Relaxed structures from a DFT study of Se on Si's site at the single Shockley stacking fault (3,1) on (0001) in SiC (P63mc); 4H polytype

They can include metastable forms, forms that only their symmetry keeps from distorting, and reference structures, such as a clean host or a free molecule. Many lattices were held, and may come from another functional. Learned potentials proposed many of the starting structures, and made any amorphous part.

A periodic cell with the fault and a point defect at one site (144 C, 1 Se and 143 Si atoms), relaxed in r2SCAN:
288
Lattice="9.2277 -5.3276 0 0 10.6552 0 -1.538 -0.8879 30.2142" pbc="T T T"
Si 4.614 -2.663 -0.003
Si 7.69 -2.663 -0.003
Si 0 0.001 -0.003
Si 3.076 0.001 -0.002
Si 6.152 0.001 -0.003
Si 1.538 2.664 -0.002
Si 4.614 2.664 -0.003
Si 7.69 2.664 -0.003
Si 0 5.328 -0.003
Si 3.076 5.328 -0.003
Si 6.152 5.328 -0.003
Si 1.538 7.992 -0.003
C 4.614 -2.663 1.889
C 7.69 -2.663 1.89
C 0 0 1.89
C 3.076 0 1.89
C 6.152 0 1.889
C 1.538 2.664 1.89
C 4.614 2.664 1.889
C 7.69 2.664 1.889
C 0 5.328 1.889
C 3.076 5.328 1.889
C 6.152 5.328 1.889
C 1.538 7.992 1.889
Si 7.69 -4.439 2.513
Si 3.076 -1.776 2.513
Si 6.151 -1.776 2.512
Si 1.538 0.888 2.513
Si 4.614 0.888 2.513
Si 7.689 0.888 2.511
Si 0 3.552 2.512
Si 3.076 3.552 2.512
Si 6.152 3.552 2.511
Si 1.538 6.216 2.511
Si 4.614 6.216 2.511
Si 0 8.88 2.512
C 7.689 -4.44 4.399
C 3.075 -1.777 4.399
C 6.15 -1.776 4.398
C 1.537 0.887 4.399
C 4.613 0.887 4.399
C 7.688 0.887 4.397
C -0.001 3.551 4.399
C 3.075 3.551 4.399
C 6.151 3.551 4.396
C 1.537 6.215 4.397
C 4.613 6.215 4.397
C -0.001 8.878 4.399
Si 6.15 -3.552 5.028
Si 1.537 -0.888 5.029
Si 4.612 -0.889 5.029
Si 7.687 -0.888 5.028
Si -0.001 1.775 5.03
Si 3.075 1.774 5.029
Si 6.151 1.775 5.028
Si 1.537 4.439 5.027
Si 4.614 4.44 5.026
Si 7.688 4.439 5.027
Si -0.001 7.101 5.026
Si 3.075 7.102 5.028
C 6.149 -3.551 6.92
C 1.537 -0.889 6.922
C 4.611 -0.888 6.92
C 7.686 -0.889 6.92
C 0 1.774 6.924
C 3.075 1.775 6.922
C 6.151 1.776 6.919
C 1.537 4.439 6.919
C 4.616 4.441 6.917
C 7.689 4.438 6.919
C -0.001 7.098 6.917
C 3.074 7.101 6.919
Si 7.685 -4.44 7.54
Si 3.075 -1.779 7.547
Si 6.147 -1.775 7.545
Si 1.54 0.885 7.549
Si 4.614 0.887 7.546
Si 7.687 0.887 7.544
Si -0.004 3.553 7.54
Si 3.08 3.554 7.535
Si 6.151 3.551 7.544
Si 1.537 6.214 7.544
Si 4.612 6.216 7.544
Si -0.001 8.872 7.535
C 7.685 -4.441 9.428
C 3.074 -1.781 9.426
C 6.148 -1.775 9.431
C 1.542 0.884 9.448
C 4.616 0.89 9.426
C 7.688 0.886 9.431
C -0.003 3.554 9.428
C 3.084 3.556 9.418
C 6.152 3.552 9.433
C 1.537 6.213 9.433
C 4.613 6.215 9.432
C -0.001 8.868 9.418
Si -0.004 -0.014 10.018
Si 1.547 2.672 10.017
Si 4.61 -2.663 10.069
Si 7.684 -2.662 10.059
Si 3.092 -0.011 10.094
Si 6.149 0.001 10.068
Si 4.616 2.659 10.061
Si 7.688 2.66 10.06
Si -0.002 5.332 10.067
Si 3.077 5.329 10.06
Si 6.146 5.326 10.067
Si 1.542 7.99 10.061
C 7.682 -2.66 11.95
C -0.114 -0.085 11.902
C 3.161 -0.05 11.93
C 1.554 2.805 11.901
C 4.618 -2.679 11.964
C 6.167 0.003 11.963
C 4.622 2.657 11.958
C 7.687 2.663 11.959
C -0.006 5.346 11.962
C 3.075 5.33 11.959
C 6.133 5.322 11.962
C 1.547 7.987 11.958
Si 7.65 -4.425 12.602
Si 3.084 -1.759 12.576
Si 6.145 -1.772 12.581
Si 4.602 0.871 12.576
Si 7.687 0.89 12.587
Si -0.034 3.578 12.601
Si 3.121 3.569 12.59
Si 6.154 3.55 12.586
Si 1.54 6.214 12.586
Si 4.61 6.215 12.587
Si 0.008 8.831 12.59
Se 1.108 1.136 12.785
C 7.678 -4.45 14.49
C 3.086 -1.786 14.475
C 6.156 -1.778 14.476
C 4.628 0.884 14.475
C 7.695 0.891 14.478
C 3.08 3.545 14.477
C 6.156 3.548 14.476
C 0.002 3.567 14.489
C 1.543 6.214 14.476
C 4.614 6.21 14.478
C 0.008 8.88 14.477
C 1.568 0.871 14.655
Si 6.146 -3.554 15.111
Si 1.56 -0.937 15.132
Si 4.617 -0.89 15.102
Si 7.689 -0.881 15.11
Si -0.03 1.793 15.118
Si 3.13 1.781 15.132
Si 6.16 1.774 15.102
Si 1.54 4.443 15.109
Si 4.623 4.439 15.106
Si 7.688 4.436 15.109
Si 0.005 7.096 15.106
Si 3.081 7.098 15.102
C 6.15 -3.55 16.998
C 1.538 -0.895 17.01
C 4.615 -0.888 16.994
C 7.688 -0.887 16.998
C -0.011 1.782 17.011
C 3.083 1.78 17.01
C 6.154 1.777 16.994
C 1.542 4.439 16.996
C 4.618 4.439 16.994
C 7.693 4.437 16.996
C 0.003 7.101 16.994
C 3.077 7.102 16.994
Si 4.613 -2.664 17.626
Si 7.684 -2.66 17.635
Si -0.002 0.002 17.629
Si 3.08 -0.002 17.629
Si 6.151 0.001 17.626
Si 1.535 2.665 17.629
Si 4.621 2.667 17.634
Si 7.693 2.662 17.626
Si 0.001 5.325 17.625
Si 3.079 5.327 17.626
Si 6.154 5.329 17.625
Si 1.539 7.984 17.633
C 4.613 -2.664 19.519
C 7.687 -2.662 19.525
C 0.001 -0.001 19.521
C 3.077 -0.001 19.52
C 6.152 0.001 19.519
C 1.539 2.664 19.52
C 4.617 2.665 19.523
C 7.692 2.663 19.518
C 0.001 5.326 19.518
C 3.078 5.327 19.518
C 6.153 5.328 19.518
C 1.539 7.988 19.523
Si 6.151 -3.552 20.149
Si 1.539 -0.889 20.148
Si 4.615 -0.888 20.148
Si 7.689 -0.887 20.149
Si 0 1.776 20.149
Si 3.077 1.776 20.148
Si 6.154 1.775 20.149
Si 1.539 4.439 20.148
Si 4.616 4.44 20.149
Si 7.691 4.439 20.148
Si 0 7.101 20.149
Si 3.077 7.102 20.149
C 6.151 -3.553 22.041
C 1.538 -0.889 22.04
C 4.614 -0.889 22.04
C 7.69 -0.888 22.041
C 0 1.776 22.041
C 3.076 1.775 22.04
C 6.152 1.775 22.041
C 1.538 4.44 22.04
C 4.614 4.44 22.04
C 7.69 4.439 22.04
C 0 7.103 22.04
C 3.076 7.103 22.041
Si 4.614 -2.664 22.664
Si 7.69 -2.664 22.664
Si 0 0 22.664
Si 3.076 0 22.664
Si 6.152 0 22.664
Si 1.538 2.663 22.663
Si 4.614 2.664 22.664
Si 7.69 2.663 22.664
Si 0 5.327 22.664
Si 3.076 5.327 22.664
Si 6.152 5.327 22.664
Si 1.538 7.991 22.664
C 4.614 -2.664 24.55
C 7.689 -2.664 24.55
C 0 0 24.55
C 3.076 0 24.55
C 1.538 2.664 24.55
C 4.614 2.664 24.55
C 7.69 2.664 24.55
C 0 5.328 24.55
C 3.076 5.327 24.55
C 6.152 5.328 24.55
C 1.538 7.991 24.55
C 6.152 0 24.55
Si 7.69 -4.44 25.18
Si 3.076 -1.776 25.18
Si 6.152 -1.776 25.18
Si 1.538 0.888 25.18
Si 4.614 0.888 25.18
Si 7.69 0.888 25.18
Si 0 3.552 25.18
Si 3.076 3.552 25.18
Si 6.152 3.552 25.18
Si 1.538 6.216 25.18
Si 4.614 6.216 25.18
Si 0 8.879 25.18
C 7.69 -4.439 27.072
C 3.076 -1.775 27.072
C 6.152 -1.775 27.072
C 1.538 0.888 27.072
C 4.614 0.888 27.072
C 7.69 0.888 27.072
C 0 3.552 27.072
C 3.076 3.552 27.072
C 6.152 3.552 27.072
C 1.538 6.216 27.072
C 4.614 6.216 27.072
C 0 8.88 27.072
Si 4.614 -2.663 27.695
Si 7.69 -2.663 27.695
Si 0 0.001 27.695
Si 3.076 0 27.695
Si 6.152 0.001 27.695
Si 1.538 2.664 27.695
Si 4.614 2.664 27.695
Si 7.69 2.664 27.695
Si 0 5.328 27.695
Si 3.076 5.328 27.695
Si 6.152 5.328 27.695
Si 1.538 7.992 27.695
C 4.614 -2.663 29.582
C 7.69 -2.663 29.582
C 0.001 0.001 29.582
C 3.076 0.001 29.581
C 6.152 0.001 29.582
C 1.539 2.664 29.582
C 4.614 2.665 29.582
C 7.69 2.665 29.582
C 0.001 5.328 29.582
C 3.076 5.328 29.582
C 6.152 5.328 29.582
C 1.538 7.992 29.582

A periodic cell with the fault and a point defect at one site (144 C, 1 Se and 143 Si atoms), relaxed in r2SCAN:
288
Lattice="9.2277 -5.3276 0 0 10.6552 0 -1.538 -0.8879 30.2142" pbc="T T T"
Si 4.614 -2.664 0.006
Si 7.69 -2.663 0.006
Si 0 0 0.006
Si 3.075 0 0.006
Si 6.152 0 0.006
Si 1.538 2.664 0.005
Si 4.613 2.664 0.006
Si 7.69 2.664 0.006
Si 0 5.328 0.005
Si 3.076 5.328 0.005
Si 6.151 5.328 0.006
Si 1.538 7.991 0.006
C 4.614 -2.663 1.897
C 7.69 -2.663 1.898
C 0 0 1.897
C 3.076 0.001 1.897
C 6.152 0.001 1.897
C 1.538 2.664 1.897
C 4.614 2.664 1.897
C 7.69 2.664 1.897
C 0.001 5.328 1.897
C 3.076 5.328 1.897
C 6.152 5.328 1.897
C 1.538 7.992 1.898
Si 7.69 -4.439 2.521
Si 3.076 -1.775 2.521
Si 6.152 -1.775 2.521
Si 1.538 0.888 2.521
Si 4.614 0.888 2.521
Si 7.69 0.888 2.521
Si 0 3.552 2.521
Si 3.076 3.552 2.52
Si 6.152 3.552 2.521
Si 1.538 6.216 2.521
Si 4.614 6.216 2.521
Si 0 8.88 2.521
C 7.69 -4.439 4.406
C 3.076 -1.775 4.406
C 6.152 -1.775 4.406
C 1.538 0.889 4.406
C 4.614 0.888 4.406
C 7.69 0.889 4.406
C 0 3.552 4.406
C 3.076 3.552 4.405
C 6.152 3.552 4.406
C 1.538 6.216 4.406
C 4.614 6.216 4.406
C 0 8.88 4.406
Si 6.152 -3.551 5.036
Si 1.538 -0.887 5.036
Si 4.614 -0.887 5.037
Si 7.69 -0.888 5.036
Si 0 1.776 5.036
Si 3.076 1.776 5.036
Si 6.152 1.776 5.037
Si 1.538 4.44 5.036
Si 4.614 4.44 5.036
Si 7.69 4.44 5.036
Si 0 7.104 5.036
Si 3.076 7.104 5.036
C 6.151 -3.551 6.927
C 1.538 -0.888 6.927
C 4.614 -0.888 6.928
C 7.689 -0.888 6.927
C 0 1.776 6.927
C 3.075 1.776 6.927
C 6.151 1.776 6.928
C 1.538 4.44 6.927
C 4.613 4.44 6.927
C 7.689 4.44 6.927
C -0.001 7.104 6.927
C 3.076 7.104 6.928
Si 7.689 -4.439 7.551
Si 3.075 -1.775 7.551
Si 6.152 -1.776 7.551
Si 1.538 0.888 7.551
Si 4.613 0.888 7.551
Si 7.689 0.888 7.551
Si 0 3.552 7.551
Si 3.075 3.552 7.551
Si 6.151 3.552 7.551
Si 1.538 6.216 7.551
Si 4.613 6.216 7.551
Si 0 8.88 7.551
C 7.69 -4.439 9.436
C 3.075 -1.775 9.436
C 6.152 -1.775 9.436
C 1.538 0.888 9.436
C 4.614 0.888 9.437
C 7.69 0.888 9.436
C 0 3.552 9.436
C 3.076 3.552 9.436
C 6.151 3.552 9.436
C 1.538 6.216 9.436
C 4.613 6.216 9.436
C 0 8.88 9.436
Si 4.614 -2.663 10.066
Si 7.69 -2.663 10.067
Si 0 0.001 10.067
Si 3.076 0.001 10.067
Si 6.152 0.001 10.067
Si 1.538 2.664 10.067
Si 4.614 2.664 10.067
Si 7.689 2.664 10.066
Si 0 5.328 10.067
Si 3.076 5.328 10.067
Si 6.152 5.328 10.067
Si 1.538 7.992 10.067
C 4.614 -2.662 11.957
C 7.69 -2.663 11.958
C 0 0.001 11.959
C 3.076 0.001 11.959
C 6.152 0.001 11.96
C 1.538 2.665 11.959
C 4.614 2.665 11.959
C 7.689 2.664 11.957
C 0.001 5.328 11.958
C 3.076 5.329 11.959
C 6.152 5.329 11.958
C 1.538 7.992 11.958
Si 7.689 -4.439 12.583
Si 3.076 -1.775 12.581
Si 6.153 -1.775 12.582
Si 1.538 0.89 12.583
Si 4.613 0.889 12.584
Si 7.691 0.888 12.582
Si 0.001 3.552 12.584
Si 3.075 3.552 12.583
Si 6.152 3.553 12.581
Si 1.538 6.217 12.583
Si 4.614 6.218 12.58
Si -0.001 8.879 12.58
C 7.689 -4.44 14.468
C 3.076 -1.775 14.468
C 6.154 -1.775 14.468
C 1.538 0.889 14.471
C 4.613 0.89 14.472
C 7.692 0.888 14.468
C 0.002 3.552 14.469
C 3.076 3.553 14.471
C 6.152 3.553 14.467
C 1.539 6.218 14.468
C 4.614 6.221 14.465
C -0.003 8.878 14.466
Si 6.153 -3.551 15.095
Si 1.533 -0.89 15.086
Si 4.617 -0.889 15.091
Si 7.694 -0.889 15.096
Si -0.002 1.776 15.098
Si 3.073 1.779 15.101
Si 6.156 1.776 15.091
Si 1.538 4.443 15.098
Si 4.614 4.447 15.085
Si 7.689 4.441 15.095
Si 0.001 7.103 15.095
Si 3.076 7.105 15.095
C 6.152 -3.55 16.982
C 1.528 -0.893 16.969
C 4.616 -0.891 16.978
C 7.693 -0.89 16.981
C -0.004 1.772 16.975
C 3.069 1.78 16.998
C 6.155 1.777 16.978
C 1.54 4.445 16.975
C 7.688 4.439 16.985
C 4.614 4.452 16.968
C -0.001 7.103 16.983
C 3.075 7.106 16.985
Si 4.615 -2.668 17.618
Si 7.693 -2.666 17.619
Si -0.003 0.005 17.612
Si 3.065 -0.007 17.565
Si 6.157 -0.003 17.608
Si 4.614 2.677 17.565
Si 7.695 2.665 17.618
Si 0.004 5.326 17.619
Si 3.07 5.328 17.612
Si 6.152 5.331 17.611
Si 1.535 7.99 17.611
Si 1.516 2.676 17.652
C 3.056 -0.147 19.445
C 4.731 2.754 19.445
C 4.617 -2.684 19.512
C 7.665 -2.67 19.513
C -0.011 0.007 19.51
C 6.162 -0.006 19.497
C 1.424 2.729 19.468
C 7.708 2.671 19.513
C 3.064 5.333 19.51
C 6.152 5.327 19.51
C -0.007 5.35 19.513
C 1.537 7.991 19.51
Si 6.149 -3.555 20.138
Si 1.493 -0.902 20.144
Si 7.697 -0.893 20.128
Si 0.01 1.8 20.121
Si 1.522 4.417 20.121
Si 7.687 4.441 20.139
Si 4.603 4.485 20.145
Si 0.001 7.107 20.139
Si 3.073 7.105 20.139
Si 4.643 -0.913 20.151
Si 6.187 1.762 20.151
Se 3.562 1.494 20.341
C 6.147 -3.557 22.038
C 1.536 -0.884 22.04
C 4.611 -0.903 22.047
C 7.686 -0.887 22.031
C -0.01 1.776 22.03
C 6.163 1.784 22.047
C 1.532 4.447 22.03
C 4.608 4.437 22.04
C 7.689 4.442 22.038
C 0.001 7.108 22.038
C 3.072 7.101 22.038
C 3.073 1.776 22.184
Si 4.612 -2.678 22.669
Si 7.684 -2.663 22.656
Si -0.006 0.009 22.662
Si 3.078 -0.049 22.719
Si 6.152 -0.001 22.662
Si 1.493 2.689 22.659
Si 4.656 2.685 22.719
Si 7.7 2.671 22.669
Si -0.005 5.33 22.656
Si 3.064 5.327 22.662
Si 6.154 5.329 22.663
Si 1.536 7.987 22.663
C 7.687 -2.663 24.548
C -0.003 5.328 24.549
C 4.612 -2.669 24.557
C -0.001 0.001 24.552
C 3.074 -0.01 24.583
C 6.149 0 24.552
C 1.535 2.665 24.554
C 4.62 2.669 24.583
C 7.692 2.666 24.558
C 3.074 5.327 24.552
C 6.151 5.327 24.553
C 1.538 7.991 24.553
Si 7.689 -4.437 25.183
Si 3.075 -1.789 25.199
Si 6.15 -1.777 25.183
Si 1.531 0.89 25.19
Si 4.618 0.885 25.197
Si 7.69 0.888 25.183
Si -0.005 3.554 25.184
Si 3.07 3.556 25.19
Si 6.162 3.558 25.199
Si 1.534 6.214 25.183
Si 4.613 6.212 25.186
Si 0.002 8.881 25.186
C 7.689 -4.439 27.077
C 3.076 -1.78 27.086
C 6.151 -1.776 27.077
C 1.537 0.889 27.08
C 4.614 0.887 27.084
C 7.689 0.888 27.078
C -0.002 3.552 27.077
C 3.074 3.552 27.081
C 6.155 3.553 27.086
C 1.537 6.215 27.077
C 4.614 6.213 27.079
C 0.001 8.88 27.079
Si 4.615 -2.666 27.705
Si 7.689 -2.663 27.702
Si -0.001 0 27.703
Si 3.075 -0.001 27.705
Si 6.153 -0.001 27.704
Si 1.536 2.665 27.704
Si 4.614 2.665 27.705
Si 7.692 2.663 27.705
Si -0.001 5.328 27.702
Si 3.075 5.328 27.703
Si 6.152 5.329 27.705
Si 1.537 7.99 27.705
C 4.615 -2.664 29.59
C 7.69 -2.664 29.588
C 0 0 29.589
C 3.075 0 29.59
C 6.152 0 29.589
C 1.537 2.664 29.589
C 4.614 2.664 29.59
C 7.69 2.663 29.59
C 0 5.328 29.588
C 3.075 5.328 29.589
C 6.152 5.328 29.59
C 1.537 7.991 29.59

A periodic cell with the fault and a point defect at one site (144 C, 1 Se and 143 Si atoms), relaxed in r2SCAN:
288
Lattice="9.2277 -5.3276 0 0 10.6552 0 -1.538 -0.8879 30.2142" pbc="T T T"
Si 4.616 -2.663 0.007
Si 7.692 -2.663 0.008
Si 0.002 0 0.007
Si 3.078 0 0.007
Si 6.154 0 0.007
Si 1.54 2.664 0.007
Si 4.616 2.664 0.007
Si 7.692 2.664 0.007
Si 0.002 5.328 0.007
Si 3.078 5.328 0.007
Si 6.154 5.328 0.007
Si 1.54 7.992 0.008
C 4.615 -2.664 1.899
C 7.691 -2.664 1.9
C 0.002 0 1.899
C 3.078 0 1.899
C 6.153 0 1.899
C 1.54 2.664 1.899
C 4.615 2.664 1.899
C 7.691 2.664 1.899
C 0.001 5.328 1.899
C 3.077 5.328 1.899
C 6.153 5.328 1.899
C 1.539 7.991 1.9
Si 7.691 -4.44 2.523
Si 3.077 -1.776 2.523
Si 6.153 -1.776 2.523
Si 1.54 0.888 2.522
Si 4.615 0.888 2.522
Si 7.691 0.888 2.523
Si 0.002 3.552 2.523
Si 3.078 3.552 2.522
Si 6.153 3.552 2.522
Si 1.54 6.216 2.523
Si 4.615 6.216 2.523
Si 0.001 8.879 2.523
C 7.69 -4.44 4.408
C 3.077 -1.776 4.408
C 6.152 -1.776 4.408
C 1.539 0.887 4.408
C 4.614 0.887 4.408
C 7.69 0.887 4.408
C 0.001 3.551 4.408
C 3.077 3.551 4.408
C 6.152 3.551 4.408
C 1.539 6.215 4.408
C 4.614 6.215 4.408
C 0.001 8.879 4.408
Si 6.152 -3.552 5.039
Si 1.538 -0.888 5.039
Si 4.614 -0.888 5.039
Si 7.69 -0.889 5.039
Si 0.001 1.775 5.039
Si 3.076 1.775 5.039
Si 6.152 1.775 5.039
Si 1.539 4.439 5.039
Si 4.614 4.439 5.039
Si 7.69 4.439 5.039
Si 0.001 7.103 5.039
Si 3.076 7.103 5.039
C 6.151 -3.553 6.931
C 1.537 -0.889 6.931
C 4.613 -0.889 6.931
C 7.689 -0.889 6.931
C 0 1.774 6.931
C 3.075 1.775 6.931
C 6.151 1.774 6.931
C 1.538 4.439 6.931
C 4.613 4.438 6.931
C 7.689 4.438 6.931
C 0 7.102 6.931
C 3.075 7.103 6.931
Si 7.689 -4.441 7.554
Si 3.075 -1.777 7.554
Si 6.151 -1.777 7.554
Si 1.538 0.887 7.555
Si 4.613 0.887 7.555
Si 7.689 0.887 7.554
Si 0 3.55 7.554
Si 3.075 3.55 7.555
Si 6.151 3.55 7.554
Si 1.538 6.214 7.554
Si 4.613 6.214 7.554
Si -0.001 8.878 7.554
C 7.689 -4.441 9.44
C 3.075 -1.777 9.44
C 6.151 -1.777 9.44
C 1.537 0.887 9.441
C 4.613 0.887 9.441
C 7.689 0.886 9.44
C 0 3.55 9.44
C 3.075 3.55 9.441
C 6.151 3.55 9.44
C 1.538 6.215 9.44
C 4.613 6.214 9.44
C -0.001 8.879 9.44
Si 4.613 -2.664 10.07
Si 7.69 -2.665 10.07
Si 0 -0.001 10.072
Si 3.075 -0.001 10.072
Si 6.151 -0.001 10.072
Si 1.538 2.663 10.072
Si 4.613 2.663 10.072
Si 7.689 2.663 10.07
Si 0 5.326 10.07
Si 3.075 5.326 10.072
Si 6.151 5.326 10.07
Si 1.537 7.991 10.07
C 4.613 -2.664 11.961
C 7.69 -2.665 11.962
C 0.001 0 11.964
C 3.075 -0.001 11.964
C 6.15 0 11.965
C 1.538 2.663 11.964
C 4.613 2.663 11.965
C 7.689 2.662 11.961
C 0 5.326 11.961
C 3.076 5.326 11.965
C 6.151 5.326 11.962
C 1.538 7.991 11.962
Si 7.688 -4.441 12.585
Si 3.076 -1.777 12.587
Si 6.153 -1.777 12.585
Si 1.54 0.888 12.591
Si 4.611 0.888 12.591
Si 7.691 0.886 12.585
Si 3.075 3.548 12.591
Si 0 3.551 12.587
Si 6.152 3.551 12.587
Si 1.538 6.216 12.585
Si 4.613 6.216 12.585
Si -0.002 8.878 12.585
C 7.687 -4.442 14.47
C 3.076 -1.775 14.474
C 6.155 -1.777 14.47
C 1.54 0.889 14.48
C 4.612 0.889 14.48
C 7.693 0.886 14.47
C 3.076 3.549 14.48
C 0.001 3.551 14.474
C 6.152 3.551 14.474
C 1.539 6.218 14.47
C 4.614 6.219 14.47
C -0.003 8.878 14.47
Si 6.152 -3.552 15.098
Si 1.532 -0.891 15.095
Si 4.619 -0.891 15.095
Si 7.691 -0.889 15.1
Si -0.005 1.772 15.095
Si 3.076 1.775 15.117
Si 6.157 1.772 15.095
Si 1.539 4.445 15.095
Si 4.613 4.445 15.095
Si 7.689 4.439 15.1
Si 0 7.103 15.098
Si 3.076 7.104 15.1
C 6.152 -3.552 16.985
C 1.527 -0.896 16.976
C 4.625 -0.896 16.977
C 7.692 -0.889 16.99
C -0.012 1.771 16.977
C 3.076 1.776 17.037
C 6.164 1.771 16.977
C 7.688 4.439 16.99
C 1.537 4.453 16.977
C 4.616 4.453 16.977
C 0 7.103 16.985
C 3.076 7.105 16.99
Si 4.616 -2.668 17.619
Si 7.685 -2.663 17.618
Si 0 0 17.613
Si 3.076 -0.043 17.598
Si 6.152 0 17.613
Si 1.502 2.685 17.598
Si 4.65 2.684 17.598
Si 7.695 2.664 17.619
Si -0.003 5.331 17.619
Si 3.076 5.328 17.613
Si 6.155 5.331 17.619
Si 1.536 7.987 17.619
C 4.625 -2.696 19.514
C 7.657 -2.658 19.514
C 3.076 -0.237 19.453
C 0.005 0.003 19.513
C 6.148 0.002 19.513
C 7.722 2.67 19.515
C 1.335 2.782 19.453
C 4.815 2.78 19.454
C 3.076 5.323 19.513
C -0.022 5.352 19.514
C 6.173 5.352 19.515
C 1.526 7.959 19.514
Si 6.152 -3.553 20.147
Si 1.515 -0.936 20.144
Si 4.637 -0.936 20.144
Si 7.687 -0.886 20.14
Si -0.053 1.78 20.144
Se 3.075 1.775 20.122
Si 6.204 1.779 20.144
Si 7.693 4.441 20.141
Si 1.508 4.483 20.144
Si 4.643 4.483 20.144
Si -0.001 7.103 20.147
Si 3.076 7.1 20.14
C 6.152 -3.552 22.044
C 1.536 -0.894 22.04
C 4.616 -0.894 22.04
C 7.689 -0.887 22.039
C -0.006 1.777 22.04
C 6.158 1.777 22.04
C 1.534 4.445 22.04
C 4.618 4.445 22.04
C 7.691 4.44 22.04
C 0 7.104 22.044
C 3.076 7.102 22.039
C 3.077 1.776 22.175
Si 4.614 -2.67 22.669
Si 7.685 -2.661 22.669
Si -0.001 -0.001 22.666
Si 3.076 -0.031 22.684
Si 6.154 -0.001 22.666
Si 1.511 2.68 22.684
Si 4.642 2.68 22.684
Si 7.695 2.667 22.669
Si -0.004 5.331 22.669
Si 3.076 5.329 22.666
Si 6.157 5.331 22.669
Si 1.538 7.986 22.669
C 4.614 -2.666 24.556
C 7.689 -2.662 24.556
C 0.002 0.001 24.554
C 3.077 -0.008 24.565
C 6.152 0.001 24.554
C 1.532 2.668 24.565
C 4.622 2.668 24.565
C 7.692 2.666 24.556
C -0.001 5.328 24.556
C 3.077 5.327 24.554
C 6.155 5.328 24.557
C 1.54 7.99 24.556
Si 7.692 -4.438 25.186
Si 3.077 -1.783 25.193
Si 6.151 -1.775 25.186
Si 1.537 0.887 25.188
Si 4.617 0.887 25.188
Si 7.69 0.89 25.187
Si -0.005 3.556 25.193
Si 3.077 3.554 25.188
Si 6.159 3.556 25.193
Si 1.538 6.215 25.186
Si 4.616 6.215 25.187
Si 0.003 8.88 25.186
C 7.692 -4.438 27.08
C 3.078 -1.778 27.084
C 6.152 -1.775 27.08
C 1.54 0.889 27.08
C 4.616 0.889 27.08
C 7.691 0.889 27.08
C -0.001 3.553 27.084
C 3.077 3.552 27.08
C 6.156 3.553 27.084
C 1.539 6.215 27.08
C 4.616 6.215 27.08
C 0.003 8.88 27.08
Si 4.616 -2.665 27.705
Si 7.69 -2.663 27.705
Si 0.002 0.001 27.704
Si 3.078 0 27.704
Si 6.154 0.001 27.704
Si 1.539 2.665 27.704
Si 4.616 2.665 27.704
Si 7.693 2.665 27.705
Si 0.001 5.329 27.705
Si 3.078 5.328 27.704
Si 6.154 5.329 27.705
Si 1.539 7.991 27.705
C 4.616 -2.664 29.591
C 7.691 -2.663 29.591
C 0.002 0 29.59
C 3.078 0 29.59
C 6.154 0 29.59
C 1.54 2.664 29.59
C 4.616 2.664 29.59
C 7.692 2.664 29.591
C 0.002 5.328 29.591
C 3.078 5.328 29.59
C 6.154 5.328 29.591
C 1.539 7.991 29.591
